Relaxed crystal structures

In2GaAs3 (I-4m2), relaxed in HSE06+D3:
{"group": "I-4m2", "cell": {"a": 4.152, "c": 17.743}, "sites": [["In", "4e", 0, 0, 0.3372], ["Ga", "2a", 0, 0, 0], ["As", "2c", 0, 0.5, 0.25], ["As", "4f", 0, 0.5, 0.575]]}

AlAs (F-43m), relaxed in HSE06+D3:
{"group": "F-43m", "cell": {"a": 5.616}, "sites": [["Al", "4a", 0, 0, 0], ["As", "4c", 0.25, 0.25, 0.25]]}

ScAlAs2 (P3m1), relaxed in HSE06+D3:
{"group": "P3m1", "cell": {"a": 3.881, "c": 6.53}, "sites": [["Sc", "1a", 0, 0, 0], ["As", "1b", "1/3", "2/3", 0.2835], ["As", "1c", "2/3", "1/3", 0.7994], ["Al", "1c", "2/3", "1/3", 0.4426]]}

ScAlAs2 (I-42d), relaxed in HSE06+D3:
{"group": "I-42d", "cell": {"a": 6, "c": 10.897}, "sites": [["Sc", "4a", 0, 0, 0], ["Al", "4b", 0, 0, 0.5], ["As", "8d", 0.2753, 0.25, 0.125]]}

Al2SbAs (Pmc21), relaxed in HSE06+D3:
{"group": "Pmc2_1", "cell": {"a": 4.128, "b": 7.134, "c": 6.788}, "sites": [["Al", "2a", 0, 0.3478, 0.013], ["Al", "2b", 0.5, 0.8178, 0.9857], ["As", "2a", 0, 0.3373, 0.3738], ["Sb", "2b", 0.5, 0.8304, 0.3727]]}

GaAl3As4 (P3m1), relaxed in HSE06+D3:
{"group": "P3m1", "cell": {"a": 3.961, "c": 13.018}, "sites": [["Ga", "1b", "1/3", "2/3", 0], ["As", "1b", "1/3", "2/3", 0.1873], ["Al", "1c", "2/3", "1/3", 0.2496], ["As", "1c", "2/3", "1/3", 0.4368], ["Al", "1b", "1/3", "2/3", 0.4994], ["As", "1b", "1/3", "2/3", 0.6866], ["Al", "1c", "2/3", "1/3", 0.7491], ["As", "1c", "2/3", "1/3", 0.9364]]}
